Relaxed surfaces of GeCu3 (Pmmn)

Miller indices refer to the conventional cell with roughly a = 5.2 Å, b = 4.2 Å, c = 4.5 Å. A slab's termination, or an adsorbate's site, needn't be the most stable one. Unless it was free, the lattice is the bulk crystal's, which may come from another functional.

A (010) slab (18 Cu and 6 Ge atoms), relaxed in r2SCAN:
24
Lattice="4.5274 0 0 0 5.237 0 0 0 24.5724" pbc="T T F"
Ge 1.487 1.309 6.938
Cu 3.773 0.02 7.067
Cu 3.773 2.599 7.067
Cu 1.49 3.928 7.067
Ge 3.059 3.928 9.099
Cu 0.748 0.033 9.15
Cu 2.976 1.309 9.159
Cu 0.748 2.586 9.15
Cu 3.783 2.625 11.228
Cu 1.506 3.928 11.223
Cu 3.783 5.23 11.228
Ge 1.477 1.309 11.272
Cu 0.745 0.007 13.344
Cu 3.021 1.309 13.35
Cu 0.745 2.612 13.344
Ge 3.051 3.928 13.3
Cu 3.779 2.651 15.422
Cu 1.551 3.928 15.414
Cu 3.779 5.204 15.422
Ge 1.468 1.309 15.473
Cu 3.037 1.309 17.505
Cu 0.755 2.638 17.505
Cu 0.755 5.218 17.505
Ge 3.04 3.928 17.634

A (010) slab with H added as an adsorbate (36 Cu, 12 Ge and 1 H atoms), relaxed in r2SCAN with the first 24 atoms held:
49
Lattice="4.5274 5.237 0 -4.5274 5.237 0 0 0 24.5724" pbc="T T F"
Ge -3.04 6.546 5.688
Ge 1.487 6.546 5.688
Cu -0.755 2.599 5.817
Cu -3.037 3.928 5.817
Cu 1.49 3.928 5.817
Cu -0.755 5.257 5.817
Cu 3.773 5.257 5.817
Cu -0.755 7.836 5.817
Ge -1.468 3.928 7.849
Ge 3.059 3.928 7.849
Cu 0.748 2.586 7.9
Cu -3.779 5.27 7.9
Cu 0.748 5.27 7.9
Cu -1.551 6.546 7.909
Cu 2.976 6.546 7.909
Cu 0.748 7.823 7.9
Cu -0.745 2.625 9.978
Cu -3.021 3.928 9.973
Cu 1.506 3.928 9.973
Cu -0.745 5.23 9.978
Cu 3.783 5.23 9.978
Ge -3.051 6.546 10.022
Ge 1.477 6.546 10.022
Cu -0.745 7.862 9.978
Cu 0.735 2.614 12.108
Ge -1.491 3.93 12.069
Ge 3.036 3.925 12.069
Cu -3.791 5.241 12.107
Cu 0.742 5.23 12.075
Cu -1.504 6.545 12.108
Cu 3.026 6.546 12.087
Cu 0.741 7.86 12.075
Ge 1.464 6.545 14.127
Cu -0.778 2.625 14.206
Cu -2.987 3.921 14.208
Cu 1.541 3.931 14.21
Cu -0.721 5.195 14.183
Cu 3.751 5.227 14.204
Ge -3.055 6.545 14.211
Cu -0.721 7.895 14.183
Cu -1.531 6.545 16.236
Cu 0.727 2.638 16.267
Cu -3.797 5.212 16.267
Cu 0.764 5.242 16.313
Cu 3.008 6.539 16.335
Cu 0.766 7.845 16.311
Ge 3.07 3.873 16.384
Ge -1.458 3.979 16.383
H 1.452 6.544 17.177

A (010) slab with H added as an adsorbate (36 Cu, 12 Ge and 1 H atoms), relaxed in r2SCAN with the first 24 atoms held:
49
Lattice="4.5274 5.237 0 -4.5274 5.237 0 0 0 24.5724" pbc="T T F"
Ge -3.04 6.546 5.688
Ge 1.487 6.546 5.688
Cu -0.755 2.599 5.817
Cu -3.037 3.928 5.817
Cu 1.49 3.928 5.817
Cu -0.755 5.257 5.817
Cu 3.773 5.257 5.817
Cu -0.755 7.836 5.817
Ge -1.468 3.928 7.849
Ge 3.059 3.928 7.849
Cu 0.748 2.586 7.9
Cu -3.779 5.27 7.9
Cu 0.748 5.27 7.9
Cu -1.551 6.546 7.909
Cu 2.976 6.546 7.909
Cu 0.748 7.823 7.9
Cu -0.745 2.625 9.978
Cu -3.021 3.928 9.973
Cu 1.506 3.928 9.973
Cu -0.745 5.23 9.978
Cu 3.783 5.23 9.978
Ge -3.051 6.546 10.022
Ge 1.477 6.546 10.022
Cu -0.745 7.862 9.978
Cu 0.75 2.613 12.099
Ge -1.486 3.928 12.06
Ge 3.042 3.928 12.06
Cu -3.778 5.244 12.099
Cu 0.735 5.238 12.086
Cu -1.507 6.546 12.101
Cu 3.013 6.547 12.101
Cu 0.734 7.855 12.086
Cu -0.73 2.645 14.163
Cu -2.996 3.884 14.19
Cu 1.53 3.974 14.191
Cu -0.768 5.199 14.192
Cu 3.798 5.212 14.162
Ge -3.019 6.548 14.246
Ge 1.453 6.547 14.187
Cu -0.768 7.895 14.191
Cu 3.06 6.545 16.226
Cu 0.77 2.641 16.262
Cu -3.754 5.216 16.262
Cu 0.75 5.224 16.334
Cu 0.751 7.87 16.333
Ge -1.5 3.888 16.375
Ge 3.028 3.968 16.374
Cu -1.469 6.549 16.354
H 0.109 6.547 17.18

A (010) slab with CH3 added as an adsorbate (1 C, 36 Cu, 12 Ge and 3 H atoms), relaxed in r2SCAN with the first 24 atoms held:
52
Lattice="4.5274 5.237 0 -4.5274 5.237 0 0 0 24.5724" pbc="T T F"
Ge -3.04 6.546 5.688
Ge 1.487 6.546 5.688
Cu -0.755 2.599 5.817
Cu -3.037 3.928 5.817
Cu 1.49 3.928 5.817
Cu -0.755 5.257 5.817
Cu 3.773 5.257 5.817
Cu -0.755 7.836 5.817
Ge -1.468 3.928 7.849
Ge 3.059 3.928 7.849
Cu 0.748 2.586 7.9
Cu -3.779 5.27 7.9
Cu 0.748 5.27 7.9
Cu -1.551 6.546 7.909
Cu 2.976 6.546 7.909
Cu 0.748 7.823 7.9
Cu -0.745 2.625 9.978
Cu -3.021 3.928 9.973
Cu 1.506 3.928 9.973
Cu -0.745 5.23 9.978
Cu 3.783 5.23 9.978
Ge -3.051 6.546 10.022
Ge 1.477 6.546 10.022
Cu -0.745 7.862 9.978
Cu 0.732 2.619 12.091
Ge -1.491 3.923 12.062
Ge 3.037 3.932 12.062
Cu -3.795 5.236 12.091
Cu 0.753 5.24 12.093
Cu -1.516 6.546 12.093
Cu 3.022 6.546 12.104
Cu 0.753 7.853 12.093
Cu -0.727 5.207 14.138
Cu -0.727 7.886 14.138
Cu -0.773 2.654 14.203
Cu 1.521 3.867 14.206
Cu -3.006 3.989 14.206
Cu 3.754 5.202 14.203
Ge -3.072 6.546 14.189
Ge 1.502 6.546 14.241
Cu -1.44 6.546 16.181
Cu 0.73 2.578 16.35
Ge 3.028 3.879 16.34
Ge -1.5 3.977 16.34
Cu 0.766 5.201 16.251
Cu -3.797 5.278 16.35
Cu 3.025 6.546 16.338
Cu 0.766 7.892 16.251
C 0.204 1.309 18.034
H -0.817 1.309 18.433
H 0.709 2.184 18.464
H -3.818 5.671 18.464

A (010) slab with CH3 added as an adsorbate (1 C, 36 Cu, 12 Ge and 3 H atoms), relaxed in r2SCAN with the first 24 atoms held:
52
Lattice="4.5274 5.237 0 -4.5274 5.237 0 0 0 24.5724" pbc="T T F"
Ge -3.04 6.546 5.688
Ge 1.487 6.546 5.688
Cu -0.755 2.599 5.817
Cu -3.037 3.928 5.817
Cu 1.49 3.928 5.817
Cu -0.755 5.257 5.817
Cu 3.773 5.257 5.817
Cu -0.755 7.836 5.817
Ge -1.468 3.928 7.849
Ge 3.059 3.928 7.849
Cu 0.748 2.586 7.9
Cu -3.779 5.27 7.9
Cu 0.748 5.27 7.9
Cu -1.551 6.546 7.909
Cu 2.976 6.546 7.909
Cu 0.748 7.823 7.9
Cu -0.745 2.625 9.978
Cu -3.021 3.928 9.973
Cu 1.506 3.928 9.973
Cu -0.745 5.23 9.978
Cu 3.783 5.23 9.978
Ge -3.051 6.546 10.022
Ge 1.477 6.546 10.022
Cu -0.745 7.862 9.978
Cu 0.74 2.626 12.076
Ge -1.502 3.921 12.072
Ge 3.025 3.934 12.072
Cu -3.787 5.229 12.076
Cu 0.725 5.239 12.104
Cu -1.509 6.546 12.084
Cu 3.023 6.546 12.109
Cu 0.725 7.853 12.104
Ge -3.067 6.546 14.132
Cu -0.717 2.664 14.181
Cu -2.997 3.93 14.217
Cu 1.531 3.925 14.218
Cu -0.791 5.237 14.204
Cu 3.809 5.192 14.179
Ge 1.459 6.546 14.183
Cu -0.791 7.856 14.205
Cu 2.957 6.547 16.194
Cu 0.764 2.573 16.319
Ge -1.459 3.858 16.349
Ge 3.068 3.998 16.349
Cu 0.713 5.21 16.257
Cu -3.765 5.282 16.315
Cu -1.527 6.546 16.344
Cu 0.713 7.883 16.258
C -3.084 6.545 17.976
H 0.948 2.182 18.42
H -3.578 5.667 18.413
H -2.063 6.544 18.381

A (010) slab with CH3 added as an adsorbate (1 C, 36 Cu, 12 Ge and 3 H atoms), relaxed in r2SCAN with the first 24 atoms held:
52
Lattice="4.5274 5.237 0 -4.5274 5.237 0 0 0 24.5724" pbc="T T F"
Ge -3.04 6.546 5.688
Ge 1.487 6.546 5.688
Cu -0.755 2.599 5.817
Cu -3.037 3.928 5.817
Cu 1.49 3.928 5.817
Cu -0.755 5.257 5.817
Cu 3.773 5.257 5.817
Cu -0.755 7.836 5.817
Ge -1.468 3.928 7.849
Ge 3.059 3.928 7.849
Cu 0.748 2.586 7.9
Cu -3.779 5.27 7.9
Cu 0.748 5.27 7.9
Cu -1.551 6.546 7.909
Cu 2.976 6.546 7.909
Cu 0.748 7.823 7.9
Cu -0.745 2.625 9.978
Cu -3.021 3.928 9.973
Cu 1.506 3.928 9.973
Cu -0.745 5.23 9.978
Cu 3.783 5.23 9.978
Ge -3.051 6.546 10.022
Ge 1.477 6.546 10.022
Cu -0.745 7.862 9.978
Cu 0.744 2.612 12.087
Ge -1.49 3.928 12.074
Ge 3.05 3.928 12.056
Cu 0.744 5.244 12.087
Cu -3.801 5.256 12.071
Cu 3.011 6.538 12.09
Cu -1.517 6.555 12.09
Cu 0.726 7.836 12.071
Cu -3.014 3.928 14.112
Cu 1.543 3.928 14.141
Cu -0.741 2.639 14.16
Cu -0.741 5.217 14.16
Cu 3.775 5.206 14.176
Ge -3.056 6.537 14.205
Ge 1.471 6.556 14.205
Cu -0.753 7.887 14.176
Cu 0.722 2.653 16.219
Cu -3.755 5.201 16.228
Cu 0.722 5.203 16.219
Cu -1.503 6.508 16.226
Cu 3.025 6.584 16.226
Cu 0.772 7.891 16.228
Ge 3.046 3.928 16.376
Ge -1.528 3.928 16.859
C -1.405 3.928 18.866
H -0.873 3.037 19.195
H -0.873 4.819 19.195
H -2.415 3.928 19.272
